Relaxed structures from a DFT study of C on Ga's site at the As core of the 90° Shockley partial in GaAs (F-43m)

They can include metastable forms and reference structures, such as a clean host or a free molecule. Learned potentials proposed many of the starting structures, and made any amorphous part.

The defect in the dipole's cell (As288CGa287, charge +1), relaxed in r2SCAN:
576
Lattice="19.6274 -19.6999 0.0151 21.968 19.6999 -0.0305 0 0 16.0337" pbc="T T T"
As 20.436 -16.826 0.014
Ga 22.726 -15.995 0.014
As 15.683 -13.532 0.017
As 22.624 -13.54 0.009
Ga 18.003 -12.707 0.014
As 10.981 -10.284 0.019
As 17.97 -10.249 0.011
Ga 20.29 -9.433 0.006
As 20.323 -6.974 0.006
Ga 22.64 -6.152 0.001
Ga 29.488 -6.222 0.012
Ga 8.598 -6.133 0.018
Ga 15.701 -6.147 0.002
As 29.525 -3.775 -0.002
As 8.505 -3.671 0.021
As 15.828 -3.688 -0.002
As 22.76 -3.693 -0.001
As 36.175 -3.721 -0.011
Ga 3.807 -2.875 0.015
Ga 18.189 -2.869 0.002
As 18.532 -0.423 0.002
Ga 1.101 0.416 0.017
As 35.468 2.843 0.027
As 21.145 2.875 -0.004
As 14.357 3.003 -0.006
Ga 30.63 3.467 0.049
Ga 23.478 3.708 -0.006
Ga 37.775 3.716 -0.001
Ga 16.644 3.757 -0.001
As 30.631 5.998 -0.009
As 16.709 6.192 0.005
As 23.584 6.162 -0.003
Ga 32.942 6.919 -0.003
Ga 19.002 7.002 -0.003
Ga 25.916 6.968 -0.001
As 12.131 9.416 -0.016
As 25.949 9.429 -0.003
As 19.017 9.45 0
Ga 14.427 10.214 0.027
Ga 28.28 10.236 0.007
Ga 21.317 10.27 -0.007
As 21.274 12.726 -0.01
As 28.25 12.706 -0.006
Ga 16.657 13.521 -0.014
Ga 23.579 13.541 -0.012
As 23.467 15.998 -0.021
Ga 18.814 16.822 -0.024
Ga 31.801 -2.961 0.092
As 3.452 -0.421 0.071
Ga 7.899 0.409 0.071
As 14.392 12.654 0.067
As 32.299 -0.527 0.19
Ga 13.896 0.619 0.258
Ga 11.634 0.612 1.323
Ga 12.177 -6.066 1.946
As 12.239 -3.579 1.859
As 28.786 -0.491 1.948
As 34.576 -0.51 1.896
Ga 24.329 0.427 1.945
As 10.971 2.933 1.901
Ga 8.705 7.015 1.948
As 16.989 -16.817 2.02
Ga 19.291 -15.986 2.02
As 19.172 -13.534 2.015
As 26.047 -13.504 1.991
Ga 14.48 -12.741 2.024
Ga 21.476 -12.714 2.011
As 14.47 -10.261 2.013
As 21.438 -10.26 2.008
As 28.308 -10.253 1.988
Ga 30.617 -9.497 1.998
Ga 9.819 -9.413 2.025
Ga 16.805 -9.432 2.017
Ga 23.739 -9.434 2.008
As 30.602 -7.069 2.002
As 16.842 -6.964 2.021
As 23.764 -6.982 2.005
As 9.829 -6.916 2.016
Ga 19.179 -6.151 2.013
Ga 26.068 -6.179 2
As 5.022 -3.682 2.027
As 19.307 -3.69 2.018
As 26.159 -3.723 1.998
Ga 21.645 -2.857 2.003
Ga 28.463 -2.945 2.006
Ga 35.086 -2.893 2.012
Ga 14.68 -2.818 1.983
As 21.972 -0.408 1.988
Ga 17.497 0.423 2.028
Ga 39.236 0.425 1.955
As 4.24 2.87 2.003
As 17.718 2.877 2.004
As 24.643 2.872 1.987
Ga 34.194 3.584 2.026
Ga 20.024 3.707 2.003
Ga 27.019 3.663 2.001
Ga 6.492 3.757 1.965
Ga 13.215 3.825 1.974
As 27.095 6.128 1.996
As 34.112 6.077 2.005
As 13.27 6.243 2.002
As 20.128 6.162 2.001
Ga 29.459 6.88 2.013
Ga 15.575 6.993 2.01
Ga 22.438 6.99 2.001
As 15.578 9.43 2.023
As 22.47 9.448 1.999
As 29.475 9.384 1.999
Ga 17.863 10.265 2
Ga 24.787 10.266 1.999
As 17.815 12.717 1.993
As 24.758 12.728 1.995
Ga 20.105 13.537 1.992
Ga 27.079 13.554 2
As 19.985 15.99 1.976
Ga 22.271 16.817 1.977
As 21.94 19.273 1.973
Ga 32.862 -6.212 2.076
Ga 7.342 -2.807 2.065
As 15.198 -0.402 2.064
Ga 4.638 0.422 2.065
As 31.755 2.756 2.13
As 32.826 -3.759 2.15
As 7.025 -0.352 2.206
Ga 31.078 0.384 2.231
As 11.76 -0.369 3.655
Ga 11.181 -2.764 3.917
Ga 27.671 0.392 3.918
Ga 35.776 0.408 3.882
Ga 9.859 3.807 3.932
As 9.848 6.237 3.945
As 20.442 -16.824 4.023
Ga 22.731 -15.993 4.023
As 15.689 -13.535 4.021
As 22.62 -13.544 4.016
Ga 18.009 -12.712 4.018
Ga 24.909 -12.72 4.009
As 10.985 -10.267 4.028
As 17.976 -10.254 4.016
As 24.866 -10.274 4.008
Ga 27.16 -9.476 3.997
Ga 13.308 -9.391 4.009
Ga 20.294 -9.437 4.013
As 20.328 -6.979 4.012
As 27.157 -7.044 4.004
As 13.325 -6.901 3.987
Ga 29.463 -6.328 4.006
Ga 22.641 -6.151 4.008
Ga 15.683 -6.111 4.023
Ga 8.672 -6.021 4.026
As 29.468 -3.915 3.992
As 22.76 -3.696 4.005
As 36.218 -3.738 4.01
As 15.78 -3.643 4.033
As 8.694 -3.508 4.032
Ga 3.779 -2.889 4.019
Ga 25.075 -2.876 3.999
Ga 18.163 -2.848 4.019
As 3.437 -0.431 4.017
As 25.363 -0.424 3.977
As 38.139 -0.421 3.958
Ga 1.112 0.42 3.992
Ga 20.876 0.427 4.026
As 28.162 2.818 4.021
As 14.29 2.879 3.962
As 21.158 2.878 4.004
As 35.445 2.854 4.014
As 7.576 2.993 3.991
Ga 16.587 3.695 4.004
Ga 23.494 3.704 3.996
Ga 37.766 3.709 3.989
As 16.682 6.149 4.011
As 23.6 6.165 3.999
Ga 32.948 6.942 4.012
Ga 12.138 7.026 4.003
Ga 18.981 6.976 4.003
Ga 25.933 6.981 4
As 19.005 9.43 4
As 12.127 9.453 4.006
As 25.971 9.45 3.999
Ga 14.427 10.234 4.019
Ga 21.306 10.257 4.003
Ga 28.309 10.271 3.998
As 14.4 12.672 4.038
As 21.263 12.713 3.996
As 28.308 12.763 3.995
Ga 16.675 13.515 4.006
Ga 23.567 13.53 3.995
As 23.447 15.986 3.985
Ga 18.845 16.826 3.985
As 18.521 -0.403 4.072
Ga 14.061 0.409 4.055
Ga 30.586 3.582 4.12
As 30.61 6.071 4.063
Ga 31.675 -3.015 4.195
Ga 8.056 0.604 4.282
As 31.198 -0.615 4.656
Ga 10.312 0.602 5.339
As 28.916 -0.614 5.759
As 34.822 -0.463 5.93
As 10.944 2.924 5.912
As 16.974 -16.818 6.027
Ga 19.282 -15.991 6.028
As 19.169 -13.536 6.026
As 26.045 -13.504 6.026
Ga 14.517 -12.699 6.022
Ga 21.475 -12.718 6.023
As 21.436 -10.263 6.02
As 28.309 -10.257 6.002
As 14.49 -10.232 6.01
Ga 30.609 -9.475 6.027
Ga 9.82 -9.4 6.03
Ga 16.821 -9.421 6.018
Ga 23.736 -9.439 6.011
As 16.857 -6.961 6.013
As 23.759 -6.989 6.013
As 30.604 -7.046 6.031
As 9.828 -6.909 6.03
Ga 26.064 -6.196 6.009
Ga 12.175 -6.059 6.011
Ga 19.19 -6.148 6.015
As 4.995 -3.712 6.017
As 19.319 -3.691 6.012
As 26.14 -3.749 6.007
As 12.228 -3.569 6.008
Ga 28.441 -3.01 5.972
Ga 21.656 -2.859 6.012
Ga 35.084 -2.925 6.01
Ga 7.304 -2.829 6.017
As 21.996 -0.412 6.021
Ga 24.325 0.436 6.004
Ga 39.289 0.43 5.96
As 4.234 2.877 6.015
As 17.701 2.871 6.011
As 24.63 2.882 6.009
Ga 13.234 3.724 5.972
Ga 20.019 3.699 6.005
Ga 26.989 3.691 5.998
Ga 34.252 3.694 6.033
Ga 6.499 3.757 6.021
As 13.257 6.172 5.991
As 20.123 6.159 6.008
As 27.084 6.152 6.012
As 34.164 6.155 6.013
Ga 8.709 7.006 5.966
Ga 15.551 6.981 6.01
Ga 22.438 6.98 6.004
Ga 29.429 6.957 6.037
As 15.565 9.426 6.021
As 22.467 9.439 6.006
As 29.463 9.435 6.018
Ga 17.862 10.238 6.005
Ga 24.785 10.253 6.004
As 17.827 12.684 5.999
As 24.747 12.714 6
Ga 20.11 13.533 6.002
Ga 27.068 13.527 5.996
As 20.001 15.989 5.992
Ga 22.285 16.821 5.995
As 21.999 19.283 5.984
Ga 32.897 -6.268 6.073
As 32.867 -3.837 6.135
Ga 14.641 -2.786 6.059
As 6.754 -0.413 6.1
Ga 4.463 0.417 6.053
Ga 17.336 0.427 6.073
As 31.928 2.813 6.133
As 14.938 -0.335 6.198
Ga 32.576 0.427 6.389
As 10.19 -0.396 7.657
Ga 10.818 -2.789 7.919
As 25.539 -0.42 7.946
Ga 27.946 0.411 7.906
Ga 35.942 0.402 7.891
Ga 9.873 3.775 7.93
As 20.439 -16.825 8.035
Ga 22.728 -15.994 8.032
As 15.689 -13.526 8.031
As 22.626 -13.538 8.028
Ga 18.009 -12.705 8.032
Ga 24.907 -12.678 8.019
As 10.984 -10.253 8.039
As 17.975 -10.245 8.028
As 24.88 -10.235 8.017
Ga 13.318 -9.416 8.018
Ga 20.294 -9.429 8.025
Ga 27.183 -9.435 8.005
As 20.329 -6.97 8.024
As 27.202 -6.988 8.014
As 13.356 -6.943 7.994
Ga 29.504 -6.197 8.027
Ga 8.596 -6.13 8.037
Ga 15.705 -6.14 8.02
Ga 22.647 -6.147 8.02
As 36.227 -3.787 7.997
As 8.503 -3.669 8.037
As 15.831 -3.682 8.016
As 22.773 -3.686 8.018
As 29.564 -3.741 8.018
Ga 3.805 -2.878 8.037
Ga 18.192 -2.865 8.021
Ga 25.097 -2.859 8.008
As 18.538 -0.42 8.022
As 38.233 -0.431 7.983
Ga 20.866 0.429 8.008
As 35.459 2.835 8.021
As 7.629 2.882 8.002
As 21.148 2.878 8.014
As 28.202 2.852 7.98
As 14.358 3.003 8.009
Ga 23.482 3.709 8.011
Ga 37.769 3.718 8.01
Ga 16.643 3.76 8.011
As 30.614 6.096 8.038
As 9.841 6.208 7.964
As 16.708 6.196 8.013
As 23.586 6.163 8.015
Ga 12.138 6.988 7.993
Ga 19.002 7.005 8.013
Ga 25.919 6.969 8.018
Ga 32.947 6.96 8.013
As 12.131 9.419 8.002
As 25.949 9.43 8.016
As 19.015 9.454 8.018
Ga 14.426 10.218 8.033
Ga 28.28 10.237 8.03
Ga 21.316 10.27 8.011
As 21.272 12.725 8.011
As 28.249 12.707 8.014
Ga 16.684 13.474 8.003
Ga 23.578 13.541 8.009
As 23.463 15.997 8.006
Ga 18.847 16.804 8
As 3.451 -0.423 8.101
Ga 1.104 0.416 8.061
Ga 7.896 0.407 8.082
Ga 30.601 3.615 8.075
As 14.399 12.658 8.068
Ga 31.873 -3.012 8.201
Ga 13.895 0.619 8.275
As 32.436 -0.625 8.692
Ga 11.635 0.612 9.33
As 34.706 -0.615 9.743
As 12.237 -3.576 9.877
As 10.971 2.932 9.915
As 16.989 -16.815 10.036
Ga 19.294 -15.984 10.039
As 19.173 -13.532 10.034
As 26.047 -13.505 10.008
Ga 14.48 -12.74 10.034
Ga 21.478 -12.712 10.029
As 14.471 -10.26 10.029
As 21.442 -10.257 10.026
As 28.307 -10.254 10.006
Ga 30.614 -9.5 10.017
Ga 16.805 -9.431 10.033
Ga 23.744 -9.429 10.024
As 30.603 -7.07 10.021
As 16.843 -6.963 10.038
As 23.773 -6.976 10.023
As 9.829 -6.913 10.037
Ga 26.078 -6.168 10.016
Ga 12.176 -6.063 9.967
Ga 19.18 -6.149 10.03
As 5.021 -3.683 10.048
As 19.31 -3.688 10.034
As 26.177 -3.711 10.015
Ga 35.106 -3.03 10.014
Ga 21.649 -2.853 10.018
Ga 28.483 -2.926 10.02
Ga 14.679 -2.817 10
As 28.841 -0.473 9.996
As 21.992 -0.406 10.006
Ga 17.495 0.426 10.044
Ga 24.359 0.425 9.96
Ga 39.227 0.428 10.031
As 4.242 2.87 10.022
As 17.717 2.881 10.019
As 24.648 2.872 10.006
Ga 34.176 3.594 10.015
Ga 20.023 3.71 10.019
Ga 27.023 3.66 10.011
Ga 6.494 3.756 9.981
Ga 13.215 3.824 9.989
As 27.095 6.127 10.019
As 34.11 6.084 10.009
As 13.271 6.241 10.017
As 20.126 6.165 10.019
Ga 8.704 7.014 9.965
Ga 15.576 6.989 10.021
Ga 22.437 6.991 10.019
As 15.58 9.423 10.03
As 22.469 9.448 10.018
As 29.471 9.397 10.038
Ga 17.865 10.259 10.027
Ga 24.786 10.266 10.019
As 17.817 12.711 10.032
As 24.757 12.727 10.016
Ga 20.106 13.533 10.018
Ga 27.078 13.553 10.021
As 19.985 15.988 10.017
Ga 22.27 16.817 10.01
As 21.933 19.274 10.026
Ga 9.819 -9.409 10.052
Ga 32.886 -6.294 10.117
Ga 7.341 -2.809 10.083
As 15.196 -0.401 10.081
Ga 4.638 0.422 10.089
As 31.742 2.779 10.122
Ga 29.452 6.899 10.065
As 32.855 -3.86 10.231
As 7.027 -0.353 10.222
Ga 31.102 0.414 10.455
As 11.753 -0.367 11.67
Ga 11.178 -2.764 11.936
Ga 35.554 0.423 11.905
Ga 9.862 3.804 11.946
As 20.445 -16.823 12.042
Ga 22.734 -15.99 12.04
As 15.678 -13.545 12.035
As 22.623 -13.54 12.033
Ga 18.001 -12.717 12.036
Ga 24.913 -12.714 12.026
As 10.983 -10.287 12.049
As 17.972 -10.26 12.033
As 24.872 -10.266 12.025
Ga 27.168 -9.464 12.014
Ga 13.303 -9.403 12.028
Ga 20.291 -9.439 12.03
As 20.328 -6.982 12.028
As 27.172 -7.025 12.02
As 13.323 -6.91 12.005
Ga 29.482 -6.299 12.025
Ga 22.641 -6.152 12.024
Ga 15.679 -6.116 12.04
Ga 8.672 -6.023 12.047
As 29.485 -3.867 12.018
As 22.761 -3.696 12.019
As 15.777 -3.646 12.049
As 8.695 -3.511 12.05
Ga 3.78 -2.888 12.041
Ga 25.076 -2.875 12.013
Ga 18.161 -2.849 12.034
As 3.437 -0.431 12.043
As 25.384 -0.427 12.005
As 37.983 -0.422 11.982
Ga 1.11 0.421 12.03
Ga 20.874 0.427 12.034
Ga 27.698 0.389 11.96
As 28.161 2.811 12.044
As 14.29 2.88 11.978
As 21.157 2.877 12.019
As 35.434 2.867 11.996
As 7.579 2.991 12.008
Ga 16.586 3.696 12.019
Ga 23.492 3.704 12.012
Ga 37.773 3.702 11.998
As 16.681 6.149 12.027
As 9.847 6.233 11.961
As 23.597 6.165 12.017
Ga 32.943 6.914 12.033
Ga 12.138 7.018 12.018
Ga 18.98 6.975 12.023
Ga 25.93 6.978 12.019
As 12.127 9.444 12.022
As 19.004 9.429 12.026
As 25.97 9.448 12.018
Ga 14.44 10.188 12.042
Ga 21.305 10.257 12.023
Ga 28.306 10.276 12.029
As 21.263 12.713 12.021
As 28.307 12.765 12.018
Ga 16.668 13.515 12.047
Ga 23.568 13.53 12.017
As 23.448 15.986 12.012
Ga 18.821 16.834 12.015
As 36.192 -3.72 12.074
As 18.519 -0.403 12.086
Ga 14.058 0.411 12.071
As 30.619 6.021 12.106
As 14.419 12.614 12.073
Ga 30.601 3.501 12.155
Ga 31.715 -3.028 12.26
Ga 8.058 0.603 12.293
As 31.283 -0.55 12.878
Ga 10.32 0.604 13.367
As 28.934 -0.584 13.844
As 10.945 2.927 13.93
As 16.966 -16.817 14.041
Ga 19.279 -15.993 14.042
As 19.164 -13.538 14.043
As 26.044 -13.507 14.042
Ga 14.488 -12.745 14.041
Ga 21.472 -12.719 14.039
As 14.472 -10.267 14.026
As 21.435 -10.263 14.036
As 28.303 -10.264 14.018
Ga 30.603 -9.492 14.041
Ga 9.82 -9.415 14.049
Ga 16.806 -9.44 14.035
Ga 23.736 -9.438 14.027
As 30.59 -7.065 14.048
As 16.848 -6.975 14.029
As 23.76 -6.986 14.029
As 9.828 -6.92 14.048
Ga 19.183 -6.156 14.03
Ga 26.066 -6.19 14.024
Ga 12.173 -6.066 14.027
As 4.999 -3.71 14.035
As 19.313 -3.698 14.026
As 26.137 -3.74 14.022
As 12.227 -3.574 14.024
Ga 28.438 -2.995 14.005
Ga 21.65 -2.864 14.025
Ga 34.976 -2.878 14.046
Ga 7.31 -2.832 14.034
As 21.984 -0.416 14.032
As 34.45 -0.341 13.988
Ga 24.306 0.437 14.01
Ga 39.201 0.425 13.972
As 4.237 2.878 14.031
As 17.698 2.871 14.028
As 24.626 2.88 14.025
Ga 13.236 3.724 13.99
Ga 20.017 3.696 14.021
Ga 26.987 3.688 14.02
Ga 6.501 3.755 14.038
As 27.084 6.146 14.03
As 34.128 6.069 14.03
As 13.258 6.17 14.009
As 20.122 6.155 14.025
Ga 8.707 7 13.981
Ga 15.555 6.969 14.034
Ga 22.435 6.979 14.021
As 22.467 9.437 14.023
As 29.465 9.415 14.038
Ga 17.859 10.243 14.03
Ga 24.784 10.251 14.022
As 17.821 12.695 14.035
As 24.75 12.712 14.017
Ga 20.105 13.54 14.022
Ga 27.069 13.531 14.015
As 19.987 15.998 14.014
Ga 22.274 16.827 14.012
As 21.941 19.285 13.994
Ga 32.894 -6.347 14.09
Ga 14.64 -2.789 14.075
As 6.768 -0.415 14.118
Ga 4.476 0.421 14.067
Ga 17.332 0.426 14.087
Ga 34.252 3.583 14.058
Ga 29.437 6.93 14.062
As 15.57 9.412 14.053
As 32.84 -3.926 14.167
As 14.934 -0.336 14.214
As 32.012 2.44 14.159
C 32.459 0.314 14.299
As 10.192 -0.399 15.683
Ga 10.821 -2.793 15.936
Ga 27.864 0.408 15.945
Ga 9.874 3.776 15.949
Ga 24.905 -12.682 16.035
As 24.874 -10.24 16.034
Ga 13.311 -9.433 16.033
Ga 27.176 -9.444 16.022
As 13.352 -6.956 16.01
As 27.187 -7 16.03
Ga 25.081 -2.87 16.025
As 25.485 -0.428 15.96
As 38.109 -0.424 15.975
Ga 20.857 0.427 16.02
Ga 35.759 0.392 16.013
As 28.19 2.833 16.001
As 7.63 2.883 16.021
As 9.841 6.208 15.981
Ga 12.139 6.986 16.011
